Relaxed surfaces of RhPdTe2 (P-3m1)

Miller indices refer to the conventional cell with roughly a = 4.1 Å, c = 5.7 Å. A slab's termination, or an adsorbate's site, needn't be the most stable one. Unless it was free, the lattice is the bulk crystal's, which may come from another functional.

A (10-11) slab (10 Pd, 10 Rh and 20 Te atoms), relaxed in r2SCAN with the first 22 atoms held:
40
Lattice="4.107 0 0 0 13.5036 0 0 0 29.4563" pbc="T T F"
Te 0 2.509 11.515
Te 2.054 9.261 11.515
Pd 2.054 0.565 11.705
Pd 0 7.317 11.705
Te 2.054 5.373 11.895
Te 0 12.125 11.895
Rh 2.054 3.004 13.217
Rh 0 9.756 13.217
Te 2.054 0.635 14.538
Te 0 7.387 14.538
Pd 2.054 5.443 14.728
Pd 0 12.195 14.728
Te 0 3.5 14.918
Te 2.054 10.252 14.918
Rh 0 1.131 16.24
Rh 2.054 7.882 16.24
Te 2.054 5.513 17.561
Te 0 12.265 17.561
Pd 0 3.57 17.751
Pd 2.054 10.322 17.751
Te 2.054 1.626 17.942
Te 0 8.378 17.942
Te 2.054 0.754 8.164
Te 2.054 4.339 8.461
Te 0 10.921 8.489
Pd 0 2.51 8.768
Te 0 7.26 8.82
Pd 2.054 8.972 8.908
Rh 0 13.349 9.484
Rh 0 4.903 10.22
Rh 2.054 11.515 10.258
Rh 0 5.984 19.236
Rh 2.054 12.876 19.198
Rh 0 11.042 19.972
Pd 2.054 1.915 20.548
Te 0 3.627 20.636
Pd 0 8.377 20.688
Te 2.054 6.548 20.995
Te 0 13.47 20.967
Te 2.054 10.132 21.292

A (10-11) slab (5 Pd, 5 Rh and 10 Te atoms), relaxed in r2SCAN with the first 8 atoms held:
20
Lattice="4.107 0 0 2.0535 6.7518 0 0 0 28.1349" pbc="T T F"
Te 4.107 2.509 11.515
Pd 2.054 0.565 11.705
Te 2.054 5.373 11.895
Rh 2.054 3.004 13.217
Te 2.054 0.635 14.538
Pd 2.054 5.443 14.728
Te 4.107 3.5 14.918
Rh 4.107 1.131 16.24
Rh 2.054 6.62 7.529
Te 2.054 4.261 8.432
Te 2.054 0.511 8.843
Pd 4.107 2.384 8.796
Rh 4.107 4.844 10.199
Te 2.054 5.463 17.625
Te 2.054 1.569 17.853
Pd 4.107 3.389 18.108
Rh 4.107 6.093 19.267
Pd 2.054 2.074 20.464
Te 4.107 3.767 20.778
Te 4.107 0.18 20.937

A (10-10) slab (4 Pd, 4 Rh and 8 Te atoms), relaxed in r2SCAN:
16
Lattice="4.107 0 0 0 5.739 0 0 0 27.3816" pbc="T T F"
Te 0 4.393 7.302
Pd 2.054 2.876 8.466
Rh 2.054 5.696 8.505
Te 0 1.361 9.486
Te 2.054 4.454 10.788
Pd 0 2.87 11.84
Rh 0 0.008 11.919
Te 2.054 1.348 13.094
Te 0 4.391 14.287
Pd 2.054 2.869 15.542
Rh 2.054 5.731 15.463
Te 0 1.285 16.594
Te 2.054 4.378 17.896
Rh 0 0.043 18.876
Pd 0 2.863 18.915
Te 2.054 1.346 20.08

A (01-11) slab (10 Pd, 10 Rh and 20 Te atoms), relaxed in r2SCAN:
40
Lattice="7.0572 0 0 2.3902 7.8586 0 0 0 29.4563" pbc="T T F"
Te 7.803 6.301 7.862
Te 6.216 2.382 8.401
Pd 5.485 6.945 8.606
Rh 1.328 3.927 8.876
Rh 2.717 7.801 8.871
Te 2.4 1.547 8.988
Te 3.567 5.265 8.981
Pd 4.826 0.806 10.154
Pd 5.903 4.484 10.17
Te 2.509 7.821 11.44
Te 1.266 3.923 11.468
Rh 2.327 1.464 11.688
Rh 3.541 5.346 11.67
Te 5.878 6.817 11.919
Te 4.657 2.856 12.021
Pd 7.122 2.108 13.341
Pd 8.375 6.045 13.336
Te 2.529 1.378 14.397
Te 3.743 5.305 14.387
Rh 5.982 6.779 14.66
Rh 4.773 2.828 14.797
Te 5.837 0.37 15.059
Te 7.013 4.302 15.069
Pd 2.381 3.562 16.12
Pd 3.634 7.499 16.115
Te 6.099 6.751 17.435
Te 4.878 2.79 17.537
Rh 6.039 0.284 17.768
Rh 7.215 4.261 17.786
Te 1.189 1.786 18.017
Te 2.433 5.685 17.989
Pd 3.539 0.943 19.302
Pd 4.853 5.123 19.286
Te 5.965 0.201 20.469
Te 7.189 4.342 20.475
Rh 0.981 1.806 20.585
Rh 2.371 5.68 20.58
Pd 5.271 2.663 20.85
Te 4.54 7.225 21.055
Te 2.953 3.306 21.594

A (01-12) slab (7 Pd, 7 Rh and 14 Te atoms), relaxed in r2SCAN:
28
Lattice="4.107 0 0 0 9.14 0 0 0 28.302" pbc="T T F"
Te 2.054 2.044 7.086
Te 2.054 7.783 7.445
Rh 0 0.363 7.595
Pd 2.054 5.218 8.086
Pd 0 7.287 9.408
Te 0 4.518 9.501
Rh 2.054 2.724 9.667
Te 0 0.997 10.05
Te 2.054 7.307 11.559
Rh 0 5.569 11.902
Pd 2.054 1.056 12.001
Te 2.054 3.811 12.227
Te 0 0.9 13.896
Pd 0 3.735 14.151
Rh 2.054 8.305 14.151
Te 0 6.57 14.406
Te 2.054 3.658 16.075
Pd 2.054 6.413 16.301
Rh 0 1.9 16.4
Te 2.054 0.162 16.743
Te 0 6.472 18.252
Rh 2.054 4.745 18.635
Te 0 2.951 18.801
Pd 0 0.182 18.894
Pd 2.054 2.251 20.216
Rh 0 7.106 20.707
Te 2.054 8.826 20.857
Te 2.054 5.426 21.216
